Relaxed crystal structures

PrMnRhSi2 (I-4m2), relaxed in r2SCAN:
{"group": "I-4m2", "cell": {"a": 4.07, "c": 10.5}, "sites": [["Pr", "2a", 0, 0, 0], ["Mn", "2c", 0, 0.5, 0.25], ["Rh", "2d", 0, 0.5, 0.75], ["Si", "4e", 0, 0, 0.3807]]}

PrMnCoSi2 (I-4m2), relaxed in r2SCAN:
{"group": "I-4m2", "cell": {"a": 4.039, "c": 10.263}, "sites": [["Pr", "2a", 0, 0, 0], ["Mn", "2c", 0, 0.5, 0.25], ["Co", "2d", 0, 0.5, 0.75], ["Si", "4e", 0, 0, 0.3752]]}
